Relaxed surfaces of Zn2SnO4 (Imma)

Miller indices refer to the conventional cell with roughly a = 6.0 Å, b = 6.2 Å, c = 8.7 Å. A slab's termination, or an adsorbate's site, needn't be the most stable one. Unless it was free, the lattice is the bulk crystal's, which may come from another functional.

A (021) slab (56 O, 14 Sn and 28 Zn atoms), relaxed in r2SCAN:
98
Lattice="5.9959 0 0 0 18.4316 0 0 0 24.6581" pbc="T T F"
O 0.039 16.733 6.856
O 5.957 4.078 7.137
O 5.95 13.242 7.407
Zn 0.714 18.277 7.699
O 1.719 1.479 7.891
Zn 5.995 9.495 7.879
Sn 0.015 15.142 7.859
Sn 0 5.747 8.005
O 4.458 10.532 7.964
O 1.502 10.577 8
O 5.02 0.946 8.255
Zn 0.148 2.538 8.389
O 0.003 7.649 8.356
Zn 1.355 12.427 8.647
Zn 4.635 12.365 8.6
O 2.455 17.416 8.705
O 2.992 8.025 8.958
Sn 3.204 0.81 9.073
Sn 2.987 10.006 9.216
O 1.391 14.71 9.319
O 4.618 14.922 9.339
Zn 3.008 4.399 9.522
O 1.417 5.465 9.479
O 4.604 5.475 9.498
O 3.011 12.091 9.746
Zn 2.939 15.949 9.822
O 3.122 2.657 10.12
Zn 1.555 7.51 10.18
Zn 4.444 7.512 10.176
O 5.968 12.309 10.158
O 0.063 3.09 10.35
O 1.598 9.568 10.847
O 4.396 9.562 10.841
Sn 5.976 14.259 10.79
Zn 0.031 17.836 10.82
O 4.354 0.326 10.883
O 1.588 0.456 10.912
Sn 0.012 4.993 11.017
Zn 5.991 10.663 11.291
O 0.007 6.988 11.396
Zn 1.566 2.391 11.546
Zn 4.539 2.333 11.568
O 0.023 16.105 11.641
O 3.004 7.125 11.684
Zn 3.004 12.524 11.69
O 3.019 16.308 11.764
O 1.424 13.685 12.231
Sn 3 9.076 12.329
O 4.579 13.697 12.25
Sn 2.945 18.292 12.329
O 1.424 4.467 12.427
O 4.579 4.455 12.408
O 3.019 1.844 12.894
O 0.023 2.047 13.017
Zn 3.004 5.628 12.968
O 3.004 11.026 12.974
Zn 1.566 15.76 13.112
Zn 4.539 15.819 13.091
O 0.007 11.164 13.262
Zn 5.991 7.489 13.367
Sn 0.012 13.159 13.641
O 1.588 17.696 13.746
Zn 0.031 0.316 13.838
O 1.598 8.584 13.811
O 4.396 8.59 13.817
O 4.354 17.826 13.776
Sn 5.976 3.893 13.868
O 0.063 15.061 14.308
O 5.968 5.843 14.5
Zn 1.555 10.642 14.478
Zn 4.444 10.64 14.482
O 3.122 15.495 14.538
Zn 2.939 2.203 14.836
O 3.011 6.061 14.912
Zn 3.008 13.753 15.137
O 1.417 12.687 15.179
O 4.604 12.677 15.16
O 4.618 3.23 15.319
O 1.391 3.442 15.339
Sn 2.987 8.146 15.442
Sn 3.204 17.342 15.585
O 2.992 10.127 15.7
O 2.455 0.736 15.953
Zn 1.355 5.725 16.011
Zn 4.635 5.786 16.058
O 0.003 10.503 16.302
Zn 0.148 15.614 16.269
O 5.02 17.206 16.403
O 1.502 7.574 16.658
O 4.458 7.62 16.694
Sn 0 12.405 16.653
Sn 0.015 3.01 16.799
Zn 5.995 8.657 16.779
O 1.719 16.672 16.767
Zn 0.714 18.306 16.959
O 5.95 4.91 17.251
O 5.957 14.074 17.521
O 0.039 1.419 17.803

A (213) slab (48 O, 12 Sn and 24 Zn atoms), relaxed in r2SCAN with the first 33 atoms held:
84
Lattice="6.1248 0 0 2.7096 13.4111 0 0 0 26.2044" pbc="T T F"
Zn 5.918 1.178 11.088
O 2.787 9.069 11.117
O 5.766 8.905 11.169
O 1.447 2.314 11.301
O 4.308 2.316 11.296
Sn 1.332 4.36 11.733
Zn 4.395 4.36 11.733
Zn 2.687 11.066 11.733
O 4.481 6.405 12.17
O 7.343 6.406 12.166
O 8.712 13.063 12.35
O 5.734 13.227 12.298
Zn 2.872 7.543 12.379
Sn 2.92 1.865 12.72
O 2.816 3.913 13.143
O 5.962 4.077 13.091
Zn 5.678 9.598 13.062
O 4.068 10.735 13.27
O 7.331 10.734 13.275
Zn 5.862 6.074 13.707
Zn 4.155 12.78 13.707
Sn 7.217 12.78 13.707
O 1.532 1.414 14.144
O 4.393 1.415 14.139
O 5.762 8.072 14.324
O 2.784 8.235 14.272
Zn 6.047 2.551 14.353
Sn 2.68 10.284 14.694
Zn 2.728 4.606 15.036
O 2.576 12.333 15.117
O 5.722 12.497 15.065
O 4.382 5.742 15.249
O 7.243 5.744 15.244
O 6.163 2.097 7.15
Zn 1.182 3.583 7.332
O 4.154 12.451 7.413
O 7.308 12.585 7.36
O 1.387 5.383 7.524
O 2.948 2.465 7.641
Zn 5.74 11.446 7.662
Sn 4.561 1.128 7.937
Zn 1.544 0.895 7.952
Zn 6.081 6.444 8.111
O 5.782 9.715 8.398
O 2.785 9.859 8.378
Sn 2.692 11.869 8.693
Zn 2.66 6.072 9.062
O 4.479 7.107 9.119
O 6.046 0.517 9.263
O 3.111 0.625 9.329
O 7.3 7.327 9.406
Zn 7.358 9.359 9.627
Sn 4.27 9.341 9.677
Zn 2.915 2.59 9.798
O 4.161 11.405 10.193
O 7.446 11.425 10.165
O 2.816 4.531 10.291
O 5.97 4.859 10.394
Zn 5.819 12.44 10.489
Sn 5.876 6.883 10.816
Zn 2.883 1.078 15.625
Sn 4.28 7.793 15.732
Zn 7.342 7.794 15.814
O 2.765 3.078 16.23
O 4.166 9.88 16.167
O 5.937 3.217 16.287
O 7.537 9.91 16.265
Zn 5.846 10.951 16.352
Sn 5.87 5.313 16.746
O 1.176 0.823 16.822
O 5.775 7.311 17.046
Zn 8.262 13.163 17.015
O 2.793 7.471 17.076
O 4.054 0.921 17.358
Zn 4.317 2.822 17.446
Sn 1.335 2.731 17.601
Zn 2.789 10.448 17.573
Zn 2.869 5.755 17.84
O 4.416 4.664 18.038
O 1.244 4.701 18.083
O 6.151 11.759 18.077
O 3.217 12.108 18.306
Sn 4.966 13.269 18.291
O 1.925 1.649 19.195

A (111) slab (48 O, 12 Sn and 24 Zn atoms), relaxed in r2SCAN with the first 34 atoms held:
84
Lattice="8.6512 0 0 -4.1556 9.6897 0 0 0 26.015" pbc="T T F"
O 0.155 0.925 11.008
O -1.923 5.783 11.002
Sn 2.248 0.964 11.07
O 4.341 1.003 11.132
Sn 0.17 5.809 11.07
O 2.263 5.835 11.138
Zn -0.954 2.541 11.492
O -1.983 8.799 11.913
O 4.42 3.718 12.031
Zn 2.333 3.868 12.037
O 0.246 4.019 12.043
Zn 4.581 8.713 12.037
O 2.493 8.628 12.161
Zn 5.62 5.196 12.583
O 2.403 1.902 12.936
O 0.325 6.734 12.943
Sn 4.496 1.928 13.004
Sn 2.418 6.773 13.004
O 6.589 1.954 13.072
O 4.511 6.812 13.066
Zn -0.784 8.349 13.426
O 2.342 4.918 13.848
O 4.571 0.138 13.978
Zn 0.255 4.832 13.971
O -4.061 9.527 13.965
Zn 2.503 9.677 13.971
O -1.832 4.747 14.095
Zn 1.294 1.316 14.517
O 4.65 2.853 14.877
Sn 6.743 2.892 14.938
O 2.573 7.711 14.87
Sn 4.666 7.737 14.938
O 0.185 2.931 15
O -1.892 7.763 15.007
O 0.364 8.579 7.066
O 4.125 8.858 7.129
Sn 2.276 8.406 7.441
Zn 3.685 0.345 8.009
O 2.075 6.587 8.104
O -0.242 1.813 8.218
O 4.611 1.935 8.17
O -1.838 6.62 8.247
Zn 0.078 6.776 8.172
Zn 6.458 1.81 8.453
Sn -4.113 9.652 8.988
Zn 0.778 3.131 9.097
O 4.499 4.809 9.118
O 2.404 9.553 9.149
O 2.127 0.038 9.154
O -0.031 4.846 9.211
Sn 6.454 4.927 9.191
Zn 3.419 6.325 9.55
Zn 4.294 2.992 9.861
O 6.521 3.062 9.988
O 4.609 7.902 10.036
O 0.087 7.616 10.121
Zn -1.994 7.734 10.075
O 2.294 2.808 10.207
Zn 1.264 9.072 10.732
Zn 3.496 4.435 15.376
Zn 4.451 0.902 15.831
O 6.683 1.088 15.84
O 4.55 5.971 15.95
O 0.173 5.61 16.044
O 2.413 0.77 16.09
Zn -1.983 5.757 16.092
Zn 1.478 7.015 16.361
O 0.361 8.646 16.545
Sn 0.474 3.8 16.845
O 4.825 8.763 16.786
O 6.972 3.752 16.898
O 2.456 3.918 16.936
Sn -1.681 8.568 17.038
Zn 8.117 0.684 17.307
Zn 2.607 2.061 17.651
O 4.452 1.577 17.803
O -2.359 6.803 17.753
Zn 4.285 7.046 17.762
O 0.613 2.158 17.953
Zn 6.134 2.393 17.955
O 2.382 7.528 18.047
Sn 1.1 9.199 18.382
O 6.784 0.722 18.771
O -0.798 8.949 18.894
